Relaxed structures from a DFT study of these cases:
- HfCl4 adsorbed on a full inhibitor layer of butylphosphonic acid (bound by BuPO3H2 → PC4H10O3* + ½ H2; 5.7 per nm²) on bare Ru(0001)
- the reaction [C4H10O3P]H* + HfCl4 → [C4H10O3P]HfCl3* + HCl at a full inhibitor layer of butylphosphonic acid (bound by BuPO3H2 → PC4H10O3* + ½ H2; 5.7 per nm²) on bare Ru(0001)
- the reaction HfCl4 → HfCl3* + Cl* at a full inhibitor layer of butylphosphonic acid (bound by BuPO3H2 → PC4H10O3* + ½ H2; 5.7 per nm²) on bare Ru(0001)
- HfCl4 adsorbed on a full inhibitor layer of butylphosphonic acid (bound by BuPO3H2 → PC4H10O3* + ½ H2; 5.7 per nm²), less one molecule per cell, on bare Ru(0001)
- the reaction [C4H10O3P]H* + HfCl4 → [C4H10O3P]HfCl3* + HCl at a full inhibitor layer of butylphosphonic acid (bound by BuPO3H2 → PC4H10O3* + ½ H2; 5.7 per nm²), less one molecule per cell, on bare Ru(0001)
- the reaction HfCl4 → HfCl3* + Cl* at a full inhibitor layer of butylphosphonic acid (bound by BuPO3H2 → PC4H10O3* + ½ H2; 5.7 per nm²), less one molecule per cell, on bare Ru(0001)

They can include metastable forms and reference structures, such as a clean host or a free molecule. Learned potentials proposed many of the starting structures, and made any amorphous part.

A slab (C36Cl4H90HfO27P9Ru100), relaxed in r2SCAN+rVV10 with the first 50 atoms held:
267
Lattice="13.485 0 0 -6.7425 11.6784 0 0 0 32.5" pbc="T T F"
Ru 0 1.557 6
Ru 2.697 1.557 6
Ru 5.394 1.557 6
Ru 8.091 1.557 6
Ru 10.788 1.557 6
Ru -1.349 3.893 6
Ru 1.348 3.893 6
Ru 4.045 3.893 6
Ru 6.742 3.893 6
Ru 9.439 3.893 6
Ru -2.697 6.229 6
Ru 0 6.229 6
Ru 2.697 6.229 6
Ru 5.394 6.229 6
Ru 8.091 6.229 6
Ru -4.046 8.564 6
Ru -1.349 8.564 6
Ru 1.348 8.564 6
Ru 4.045 8.564 6
Ru 6.742 8.564 6
Ru -5.394 10.9 6
Ru -2.697 10.9 6
Ru 0 10.9 6
Ru 2.697 10.9 6
Ru 5.394 10.9 6
Ru 1.348 0.779 8.126
Ru 4.045 0.779 8.126
Ru 6.742 0.779 8.126
Ru 9.439 0.779 8.126
Ru 12.136 0.779 8.126
Ru 0 3.114 8.126
Ru 2.697 3.114 8.126
Ru 5.394 3.114 8.126
Ru 8.091 3.114 8.126
Ru 10.788 3.114 8.126
Ru -1.349 5.45 8.126
Ru 1.348 5.45 8.126
Ru 4.045 5.45 8.126
Ru 6.742 5.45 8.126
Ru 9.439 5.45 8.126
Ru -2.697 7.786 8.126
Ru 0 7.786 8.126
Ru 2.697 7.786 8.126
Ru 5.394 7.786 8.126
Ru 8.091 7.786 8.126
Ru -4.046 10.121 8.126
Ru -1.349 10.121 8.126
Ru 1.348 10.121 8.126
Ru 4.045 10.121 8.126
Ru 6.742 10.121 8.126
Ru -2.706 6.212 10.238
Ru 0.011 6.221 10.235
Ru 2.691 6.223 10.239
Ru 5.407 6.217 10.244
Ru -4.057 8.564 10.247
Ru -1.345 8.579 10.23
Ru 1.351 8.57 10.236
Ru 4.048 8.565 10.212
Ru -0.008 1.561 10.284
Ru 2.696 1.554 10.262
Ru 5.403 1.562 10.265
Ru 8.098 1.555 10.275
Ru 10.79 1.559 10.269
Ru -1.354 3.88 10.29
Ru 1.34 3.891 10.264
Ru 4.05 3.886 10.255
Ru 6.756 3.889 10.277
Ru 9.431 3.885 10.284
Ru 8.092 6.223 10.261
Ru 6.757 8.57 10.251
Ru -5.405 10.899 10.266
Ru -2.691 10.894 10.268
Ru -0.012 10.895 10.273
Ru 2.697 10.913 10.262
Ru 5.396 10.904 10.275
Ru -2.691 7.771 12.218
Ru -0.016 7.763 12.234
Ru 2.715 7.784 12.247
Ru 5.395 7.78 12.244
Ru 1.353 0.782 12.308
Ru 4.064 0.781 12.283
Ru 6.752 0.759 12.301
Ru 9.454 0.759 12.296
Ru 12.133 0.787 12.332
Ru 0.007 3.133 12.346
Ru 2.706 3.121 12.277
Ru 5.391 3.141 12.308
Ru 10.766 3.098 12.338
Ru -1.338 5.483 12.259
Ru 1.371 5.478 12.297
Ru 4.044 5.466 12.253
Ru 6.735 5.475 12.305
Ru 9.456 5.458 12.314
Ru 8.091 7.787 12.275
Ru -4.071 10.112 12.283
Ru -1.373 10.065 12.344
Ru 1.351 10.109 12.303
Ru 4.031 10.085 12.282
Ru 6.719 10.121 12.35
Ru 8.073 3.085 12.354
O -1.111 7.187 13.964
Cl 4.109 8.349 14.154
O -4.141 10.226 14.333
O 4.162 0.661 14.437
O 12.247 0.83 14.376
O 10.561 3.052 14.43
O 2.686 3.214 14.415
O 1.496 5.521 14.411
O 9.672 5.452 14.406
O 6.656 5.574 14.393
O 6.597 0.761 14.471
O 7.823 2.973 14.541
O 0.212 3.333 14.539
O -1.535 9.612 14.515
O 6.462 10.159 14.453
H 5.583 0.68 14.658
O 1.729 0.833 14.692
H 2.066 1.782 14.677
H 4.153 3.4 14.722
O 5.171 3.53 14.706
Cl 1.324 9.676 14.66
P 1.489 4.102 14.94
H -3.487 6.877 14.904
P -1.713 8.187 15.001
P -3.771 11.525 14.98
H -0.876 4.218 15.052
O -3.239 7.829 15.137
P 10.472 4.37 15.167
O 4.211 5.69 15.247
P 5.698 11.243 15.205
P 7.533 1.728 15.333
P 5.592 4.976 15.263
O -1.555 4.88 15.431
O 8.786 0.905 15.65
O 4.286 10.777 15.703
H 4.061 6.316 16.057
H -0.838 6.697 16.492
Hf 2.485 10.796 16.526
C -0.981 7.777 16.579
H 0.005 8.238 16.64
H -5.9 11.517 16.638
H -0.255 2.051 16.681
H 5.84 2.622 16.731
C 1.832 4.003 16.7
H -2.437 10.775 16.662
C -3.458 11.176 16.706
H 8.906 3.657 16.763
H 2.851 4.395 16.759
C 9.72 4.374 16.798
C 6.512 11.591 16.768
C 6.65 1.92 16.887
H 1.913 2.927 16.889
H 7.205 4.591 16.908
C 6.221 5.05 16.939
H 9.26 5.368 16.857
H 6.188 0.937 17.007
H 6.41 6.129 17.021
H -4.103 10.334 16.978
C -0.648 1.268 17.335
H 11.753 1.351 17.26
O 2.669 8.941 17.32
O 4.048 6.86 17.429
H 6.223 10.765 17.423
H 3.862 1.44 17.488
H 0.842 5.701 17.607
Cl 0.271 10.574 17.642
H -2.81 7.624 17.734
C 3.212 0.599 17.758
H 2.195 0.993 17.813
C 1.004 4.638 17.806
C -1.822 8.087 17.816
H 0.021 4.166 17.863
H -1.929 4.654 17.888
H -1.993 9.16 17.907
H 8.491 1.829 18.035
C 10.595 4.155 18.029
H 4.365 4.867 18.033
C 7.48 2.219 18.147
P 3.592 8.071 18.15
H 10.802 3.088 18.156
C 5.408 4.603 18.159
H 7.589 3.295 18.262
H 5.446 3.526 18.295
O 4.866 8.981 18.547
H 4.576 9.919 18.644
Cl 10.097 0.009 18.666
C -0.215 1.524 18.791
H 0.751 2.032 18.796
H -1.049 6.505 19.036
C 3.617 0.046 19.124
H 2.195 3.442 19.141
C 1.772 4.453 19.119
H 2.636 5.119 19.092
C -1.125 7.597 19.078
H -0.1 7.986 19.087
H -2.069 11.439 19.088
H -0.918 2.233 19.237
H 9.764 5.786 19.16
C 9.92 4.707 19.283
H 5.827 6.363 19.309
H -3.678 10.793 19.302
H -6.109 11.27 19.314
H 6.897 0.577 19.402
C 6.899 1.665 19.449
H 8.927 4.265 19.371
C 5.93 5.279 19.424
O 8.286 8.49 19.424
H 5.855 1.973 19.548
H 7.006 5.095 19.512
H 1.934 7.079 19.475
C -0.103 0.304 19.699
C 2.801 7.7 19.711
H 5.691 11.457 19.802
H 1.693 9.538 19.902
H 5.776 8.738 19.996
H 3.873 1.983 20.08
C 3.381 1.026 20.265
H 3.493 7.08 20.291
H -2.91 7.751 20.276
C -1.856 8.024 20.342
H 2.318 1.24 20.396
C 0.974 4.677 20.391
H 0.504 5.662 20.413
H 0.183 3.932 20.489
C 2.358 8.922 20.515
H -1.811 9.11 20.467
H 8.736 1.814 20.583
C 10.694 4.43 20.562
H -1.823 4.933 20.555
H 4.146 4.975 20.629
H 0.192 0.614 20.706
C 7.688 2.111 20.673
H 10.872 3.358 20.688
C 5.224 4.809 20.688
H 7.658 3.194 20.812
P 7.772 8.565 20.803
H 3.224 9.547 20.758
H 5.377 3.742 20.858
O 6.189 8.678 20.887
H -5.223 10.634 21.145
H 3.765 0.636 21.211
H 8.043 6.304 21.24
H -1.431 7.565 21.238
H 1.616 4.598 21.273
H 10.148 4.779 21.441
H 7.29 1.651 21.58
H 5.593 5.338 21.569
H 0.829 7.842 21.566
O -5.158 9.81 21.645
C 1.646 8.531 21.803
C 8.18 7.184 21.877
H 0.378 10.281 21.904
H 9.25 7.25 22.092
H 2.337 7.98 22.451
C 1.093 9.747 22.535
H 1.892 10.446 22.793
H 6.301 7.045 22.927
C 7.368 7.037 23.168
H 0.581 9.465 23.456
H 7.583 6.048 23.587
H 7.387 9.082 23.844
C 7.649 8.094 24.23
H 8.724 8.123 24.436
H 5.803 7.812 25.331
C 6.88 7.819 25.515
H 7.148 6.846 25.935
H 7.083 8.576 26.273

A slab (C36Cl4H90HfO27P9Ru100), relaxed in r2SCAN+rVV10 with the first 50 atoms held:
267
Lattice="13.485 0 0 -6.7425 11.6784 0 0 0 32.5" pbc="T T F"
Ru 0 1.557 6
Ru 2.697 1.557 6
Ru 5.394 1.557 6
Ru 8.091 1.557 6
Ru 10.788 1.557 6
Ru -1.349 3.893 6
Ru 1.348 3.893 6
Ru 4.045 3.893 6
Ru 6.742 3.893 6
Ru 9.439 3.893 6
Ru -2.697 6.229 6
Ru 0 6.229 6
Ru 2.697 6.229 6
Ru 5.394 6.229 6
Ru 8.091 6.229 6
Ru -4.046 8.564 6
Ru -1.349 8.564 6
Ru 1.348 8.564 6
Ru 4.045 8.564 6
Ru 6.742 8.564 6
Ru -5.394 10.9 6
Ru -2.697 10.9 6
Ru 0 10.9 6
Ru 2.697 10.9 6
Ru 5.394 10.9 6
Ru 1.348 0.779 8.126
Ru 4.045 0.779 8.126
Ru 6.742 0.779 8.126
Ru 9.439 0.779 8.126
Ru 12.136 0.779 8.126
Ru 0 3.114 8.126
Ru 2.697 3.114 8.126
Ru 5.394 3.114 8.126
Ru 8.091 3.114 8.126
Ru 10.788 3.114 8.126
Ru -1.349 5.45 8.126
Ru 1.348 5.45 8.126
Ru 4.045 5.45 8.126
Ru 6.742 5.45 8.126
Ru 9.439 5.45 8.126
Ru -2.697 7.786 8.126
Ru 0 7.786 8.126
Ru 2.697 7.786 8.126
Ru 5.394 7.786 8.126
Ru 8.091 7.786 8.126
Ru -4.046 10.121 8.126
Ru -1.349 10.121 8.126
Ru 1.348 10.121 8.126
Ru 4.045 10.121 8.126
Ru 6.742 10.121 8.126
Ru -2.697 6.209 10.239
Ru 5.399 6.222 10.24
Ru 8.101 6.228 10.242
Ru -4.059 8.576 10.233
Ru -1.338 8.572 10.248
Ru 4.044 8.567 10.213
Ru 6.753 8.572 10.249
Ru -0.004 1.561 10.279
Ru 2.699 1.554 10.263
Ru 5.404 1.558 10.262
Ru 8.099 1.555 10.267
Ru 10.791 1.554 10.261
Ru -1.349 3.882 10.273
Ru 1.344 3.896 10.267
Ru 4.047 3.893 10.259
Ru 6.753 3.887 10.263
Ru 9.432 3.884 10.269
Ru 0.005 6.228 10.258
Ru 2.69 6.224 10.252
Ru 1.339 8.565 10.257
Ru -5.404 10.901 10.27
Ru -2.691 10.895 10.267
Ru -0.006 10.895 10.275
Ru 2.696 10.909 10.263
Ru 5.398 10.905 10.273
Ru -2.738 7.775 12.21
Ru 5.391 7.792 12.243
Ru 1.356 0.781 12.305
Ru 4.069 0.779 12.284
Ru 6.761 0.768 12.299
Ru 9.46 0.759 12.284
Ru 12.141 0.789 12.326
Ru 0.004 3.133 12.334
Ru 2.701 3.118 12.276
Ru 5.394 3.131 12.295
Ru 8.079 3.091 12.334
Ru 10.774 3.1 12.306
Ru -1.338 5.449 12.271
Ru 9.448 5.447 12.295
Ru 1.363 5.478 12.315
Ru 4.05 5.476 12.295
Ru 6.757 5.471 12.26
Ru -0.01 7.754 12.3
Ru 2.721 7.795 12.256
Ru 8.08 7.793 12.257
Ru -4.071 10.115 12.296
Ru -1.358 10.082 12.33
Ru 1.361 10.121 12.32
Ru 4.035 10.095 12.281
Ru 6.723 10.116 12.345
Cl 4.107 8.422 14.161
O 6.717 5.517 14.309
O -2.859 7.719 14.306
O 4.187 0.681 14.446
O 12.352 0.861 14.376
O 10.623 3.074 14.379
O 2.652 3.16 14.409
O -0.31 7.524 14.388
O -4.089 10.208 14.396
O 6.64 0.816 14.481
O 7.887 3.024 14.512
O 0.164 3.336 14.538
O 1.487 5.487 14.467
O 9.616 5.47 14.451
O 4.142 5.635 14.465
H -3.213 6.772 14.537
O -1.474 9.788 14.476
O 6.473 10.148 14.467
O 5.224 3.443 14.611
H 5.63 0.708 14.664
O 1.75 0.814 14.723
H 2.082 1.774 14.667
H 4.23 3.27 14.652
Cl 1.427 9.861 14.753
P 1.469 4.049 14.945
P 5.437 5.034 14.95
P -1.488 8.332 14.894
H -0.858 4.345 14.978
P -3.735 11.538 14.999
P 10.494 4.385 15.113
O -1.562 5.049 15.226
P 5.75 11.268 15.195
P 7.527 1.827 15.339
O 4.308 10.899 15.704
O 8.775 1.045 15.777
H 2.116 6.84 15.947
H -3.856 8.562 16.466
H 5.79 2.812 16.622
Hf 2.571 10.964 16.599
H -0.175 1.996 16.728
C 1.781 3.884 16.703
C 5.831 5.343 16.691
H 5.905 6.44 16.684
H -3.55 6.88 16.729
C -1.75 8.085 16.656
H -2.402 10.846 16.746
C -3.421 11.252 16.749
H -5.873 11.443 16.693
C 6.561 2.086 16.834
H 1.914 2.807 16.842
H 9.562 3.065 16.803
C 9.852 4.115 16.775
H 2.774 4.322 16.815
H 8.931 4.704 16.822
H 6.866 4.991 16.757
O 2.481 6.716 16.847
C 6.538 11.544 16.787
H -1.153 7.212 16.935
H 6.062 1.121 16.958
C -3.222 7.878 17.035
H -4.079 10.428 17.032
H -1.337 8.955 17.17
H 11.798 1.331 17.254
C -0.608 1.218 17.361
O 2.943 9.135 17.44
H 6.181 10.721 17.414
H 3.878 1.511 17.569
H 0.495 5.408 17.554
Cl 0.306 10.752 17.693
C 3.207 0.677 17.797
H 2.192 1.078 17.799
C 0.862 4.41 17.798
H -0.018 3.776 17.871
C 5.043 4.91 17.92
H -2.239 5.391 17.856
H 4.059 5.358 17.891
H -1.95 3.674 18.03
H 4.897 3.828 17.95
C 10.745 4.426 17.975
P 2.523 7.795 17.971
H 8.273 1.871 18.131
C 7.324 2.403 18.116
H 7.567 3.465 18.144
H 0.236 8.278 18.188
H 8.001 8.857 18.377
H 8.064 7.107 18.483
C -3.472 8.051 18.526
Cl 10.045 0.256 18.802
C -0.23 1.439 18.836
H 0.714 1.982 18.902
C 0.98 7.845 18.851
C 8.527 8.024 18.854
H -3.03 8.996 18.856
O 3.565 7.259 18.967
C 1.641 4.405 19.118
H 2.378 5.208 19.092
H 5.92 6.453 19.124
H 0.687 6.817 19.062
H -2.946 7.267 19.082
C 3.525 0.109 19.182
H 2.236 3.486 19.162
H 6.763 4.929 19.217
H 9.118 5.132 19.18
C 5.763 5.373 19.189
H -2.18 11.438 19.188
H 6.346 0.947 19.327
H -0.984 2.091 19.288
C 9.935 4.406 19.266
H -3.835 10.896 19.337
C 6.548 2.018 19.368
H 5.58 2.52 19.357
H 9.465 3.426 19.366
H 4.213 7.924 19.438
H -5.999 11.248 19.392
H 5.738 11.247 19.608
C 13.375 0.184 19.691
H 8.336 8.078 19.929
H 1.537 9.629 19.933
H -0.937 9.386 19.962
C 1.065 8.664 20.14
H 3.848 2.004 20.199
O 5.126 8.721 20.182
C 3.289 1.077 20.332
H 2.234 1.343 20.42
C 0.822 4.514 20.394
H 0.152 5.376 20.388
H 0.201 3.63 20.543
C 10.74 4.692 20.523
C 5.041 5.057 20.493
H 4.069 5.548 20.533
H -2.219 5.649 20.457
H 4.878 3.985 20.623
H 3.627 10.881 20.571
H 0.026 0.483 20.736
H 8.229 1.795 20.715
C 7.279 2.335 20.666
H -1.997 3.916 20.694
C -0.317 8.917 20.732
H 7.495 3.401 20.764
H 1.695 8.142 20.869
H -0.794 7.96 20.976
H 3.603 0.639 21.282
H 1.477 4.61 21.263
H 5.629 5.4 21.348
H 10.093 4.727 21.402
H 6.681 2.038 21.531
P 4.838 9.319 21.517
O 3.791 10.492 21.466
H 6.683 10.41 21.568
H 0.198 10.772 21.716
C -0.265 9.812 21.961
H 3.558 7.5 22.191
O 6.166 9.875 22.187
H -1.263 10.009 22.356
C 4.204 8.186 22.747
H 0.324 9.354 22.76
H 5.056 7.597 23.098
H 2.594 9.387 23.516
C 3.438 8.817 23.914
H 4.671 10.554 24.231
H 3.013 8.005 24.513
C 4.276 9.717 24.813
H 5.147 9.16 25.174
H 2.616 10.834 25.642
C 3.47 10.249 25.989
H 3.085 9.433 26.605
H 4.076 10.892 26.629

A slab (C36H90O27P9Ru100), relaxed in r2SCAN+rVV10 with the first 50 atoms held:
262
Lattice="13.485 0 0 -6.7425 11.6784 0 0 0 30" pbc="T T F"
Ru 0 1.557 6
Ru 2.697 1.557 6
Ru 5.394 1.557 6
Ru 8.091 1.557 6
Ru 10.788 1.557 6
Ru -1.349 3.893 6
Ru 1.348 3.893 6
Ru 4.045 3.893 6
Ru 6.742 3.893 6
Ru 9.439 3.893 6
Ru -2.697 6.229 6
Ru 0 6.229 6
Ru 2.697 6.229 6
Ru 5.394 6.229 6
Ru 8.091 6.229 6
Ru -4.046 8.564 6
Ru -1.349 8.564 6
Ru 1.348 8.564 6
Ru 4.045 8.564 6
Ru 6.742 8.564 6
Ru -5.394 10.9 6
Ru -2.697 10.9 6
Ru 0 10.9 6
Ru 2.697 10.9 6
Ru 5.394 10.9 6
Ru 1.348 0.779 8.126
Ru 4.045 0.779 8.126
Ru 6.742 0.779 8.126
Ru 9.439 0.779 8.126
Ru 12.136 0.779 8.126
Ru 0 3.114 8.126
Ru 2.697 3.114 8.126
Ru 5.394 3.114 8.126
Ru 8.091 3.114 8.126
Ru 10.788 3.114 8.126
Ru -1.349 5.45 8.126
Ru 1.348 5.45 8.126
Ru 4.045 5.45 8.126
Ru 6.742 5.45 8.126
Ru 9.439 5.45 8.126
Ru -2.697 7.786 8.126
Ru 0 7.786 8.126
Ru 2.697 7.786 8.126
Ru 5.394 7.786 8.126
Ru 8.091 7.786 8.126
Ru -4.046 10.121 8.126
Ru -1.349 10.121 8.126
Ru 1.348 10.121 8.126
Ru 4.045 10.121 8.126
Ru 6.742 10.121 8.126
Ru 5.39 1.568 10.243
Ru -2.694 6.21 10.247
Ru 2.698 6.232 10.246
Ru 8.1 6.227 10.243
Ru -4.056 8.572 10.229
Ru -1.335 8.568 10.248
Ru 6.738 8.567 10.248
Ru 0 10.885 10.243
Ru 10.783 1.548 10.267
Ru -0.006 1.565 10.274
Ru 2.698 1.559 10.259
Ru 8.104 1.563 10.261
Ru -1.344 3.883 10.281
Ru 1.344 3.893 10.264
Ru 4.045 3.903 10.263
Ru 6.753 3.891 10.266
Ru 9.431 3.885 10.273
Ru -0.003 6.234 10.26
Ru 5.395 6.229 10.255
Ru 1.349 8.563 10.264
Ru 4.04 8.569 10.263
Ru -5.4 10.901 10.253
Ru -2.687 10.899 10.257
Ru 2.702 10.899 10.276
Ru 5.39 10.896 10.267
Ru 6.725 0.751 12.226
Ru -2.722 7.784 12.212
Ru 1.352 0.782 12.292
Ru 4.063 0.79 12.28
Ru 9.418 0.754 12.331
Ru 12.14 0.776 12.299
Ru 0.009 3.125 12.349
Ru 2.706 3.123 12.285
Ru 5.394 3.131 12.298
Ru 8.074 3.098 12.343
Ru 10.781 3.099 12.301
Ru -1.338 5.447 12.295
Ru 1.367 5.481 12.272
Ru 4.061 5.502 12.309
Ru 6.766 5.467 12.268
Ru 9.449 5.457 12.3
Ru 0.007 7.775 12.332
Ru 2.696 7.798 12.277
Ru 5.398 7.784 12.271
Ru 8.083 7.79 12.254
Ru -4.058 10.12 12.275
Ru -1.335 10.094 12.317
Ru 1.356 10.096 12.281
Ru 6.755 10.095 12.297
Ru 4.024 10.089 12.354
O 12.209 0.649 14.319
O 6.663 0.653 14.313
O 1.506 5.535 14.309
O 6.783 5.481 14.313
O -2.759 7.779 14.297
O 4.129 0.739 14.447
O 10.672 3.116 14.363
O 2.681 3.2 14.436
O 6.698 10.076 14.362
O -4.057 10.227 14.359
O 9.126 0.633 14.471
O 7.912 2.885 14.542
O 9.633 5.519 14.463
O 4.244 5.746 14.474
O -0.201 7.67 14.485
O -1.402 9.893 14.475
O 4.2 10.123 14.526
H 5.712 0.739 14.62
O 1.64 0.809 14.598
H 1.912 1.773 14.647
H -3.129 6.859 14.555
H 4.252 3.29 14.723
O 0.231 3.389 14.684
O 5.246 3.459 14.705
P 1.549 4.158 14.941
H -0.757 4.413 14.906
P -1.42 8.445 14.923
P 5.503 10.899 14.873
P -3.806 11.589 14.937
P 7.939 1.432 14.961
P 5.492 5.044 14.976
O -1.487 5.158 14.971
P 10.58 4.457 15.051
H 3.168 9.859 15.53
O 2.409 9.663 16.21
H -3.913 8.784 16.267
H 11.925 1.5 16.446
H 2.654 5.309 16.577
H -3.656 7.11 16.615
C 5.759 11.12 16.645
C 7.454 1.071 16.668
H 6.388 1.339 16.678
C 10.067 4.137 16.75
C 1.979 4.449 16.657
H 9.009 4.421 16.746
H 6.958 5.037 16.72
C 5.895 5.306 16.715
C -1.841 8.297 16.679
H 6.852 11.173 16.723
C -3.707 11.406 16.712
H 0.757 11.653 16.671
H 10.091 3.049 16.843
H 5.858 6.395 16.832
C -3.35 8.116 16.921
H -2.756 10.895 16.894
H 2.579 3.604 17
H -4.498 10.7 16.981
H -1.273 7.46 17.092
C 11.881 0.722 17.212
H -1.486 9.196 17.185
H 5.443 10.228 17.193
H 2.002 1.508 17.328
H 0.223 5.53 17.31
H 10.831 0.525 17.429
H 3.754 1.66 17.362
C 2.926 0.973 17.574
H 5.063 3.56 17.7
C 0.889 4.739 17.674
H -2.411 5.799 17.749
O 3.59 7.977 17.674
P 2.662 9.243 17.669
H 0.269 3.846 17.806
H 0.741 7.858 17.757
H 0.377 9.572 17.825
C 8.091 1.613 17.933
C 5.208 4.63 17.896
H 7.694 9.014 17.947
H 9.15 1.347 17.98
H 8.022 2.703 17.95
C -2.707 4.767 17.951
H 4.222 5.068 18.06
H 0.116 1.547 18.178
H -1.784 4.221 18.155
H 7.83 7.28 18.162
C 1.026 8.796 18.24
C -3.77 8.33 18.368
C 12.595 1.222 18.466
H 4.149 7.903 18.52
C 8.204 8.239 18.528
O 3.207 10.33 18.563
H -3.412 9.305 18.717
H 12.081 2.119 18.835
H 2.013 6.106 18.891
H 7.023 4.331 19.004
C 1.521 5.134 19.006
H 8.994 5.364 18.968
H -3.285 7.588 19.011
C 2.918 0.596 19.053
H 6.331 1.343 19.139
H 0.645 11.618 19.067
C 7.384 1.031 19.155
H 2.322 4.425 19.231
C 9.857 4.72 19.169
C 6.058 4.826 19.151
H 6.414 10.963 19.249
H -4.581 11.497 19.212
H 3.883 0.139 19.307
H 9.461 3.705 19.262
H 6.261 5.894 19.263
C 12.695 0.214 19.603
H -1.087 7.81 19.603
H 7.89 8.333 19.57
H 1.653 2.194 19.777
H 3.373 2.568 19.815
O 4.943 7.82 19.836
C 0.846 8.741 19.754
H -1.141 9.543 19.807
H 3.483 10.029 19.875
C 2.642 1.774 19.971
H -0.276 5.859 19.98
H 4.967 11.645 19.993
C -0.621 8.638 20.146
C 0.538 5.156 20.161
H 1.404 7.896 20.173
H 1.272 9.639 20.21
H 0.09 4.169 20.305
H -0.184 0.608 20.425
H 5.297 3.23 20.419
C 5.42 4.315 20.432
H 9.075 1.12 20.5
C 8.027 1.429 20.475
C 10.491 5.115 20.493
H -2.549 6.112 20.453
H 7.988 2.51 20.629
H 4.435 4.766 20.583
H -2.208 4.415 20.782
O 3.712 9.792 20.898
H 2.685 1.486 21.023
H 1.022 5.439 21.1
P 4.694 8.608 21.079
H 6.384 9.939 21.155
H 7.522 0.958 21.321
H 6.034 4.564 21.3
H 9.743 5.123 21.289
C -0.823 8.457 21.641
O 6.047 9.208 21.691
H -1.883 8.425 21.903
H 3.506 6.801 21.963
H -0.366 7.526 21.984
H -0.365 9.276 22.199
C 4.083 7.602 22.436
H 4.95 7.127 22.906
H 2.359 8.777 22.956
C 3.223 8.341 23.466
H 4.331 10.182 23.535
H 2.83 7.604 24.174
C 3.954 9.434 24.236
H 4.833 9.006 24.731
H 2.18 10.55 24.776
C 3.05 10.102 25.262
H 3.573 10.894 25.801
H 2.683 9.383 25.998
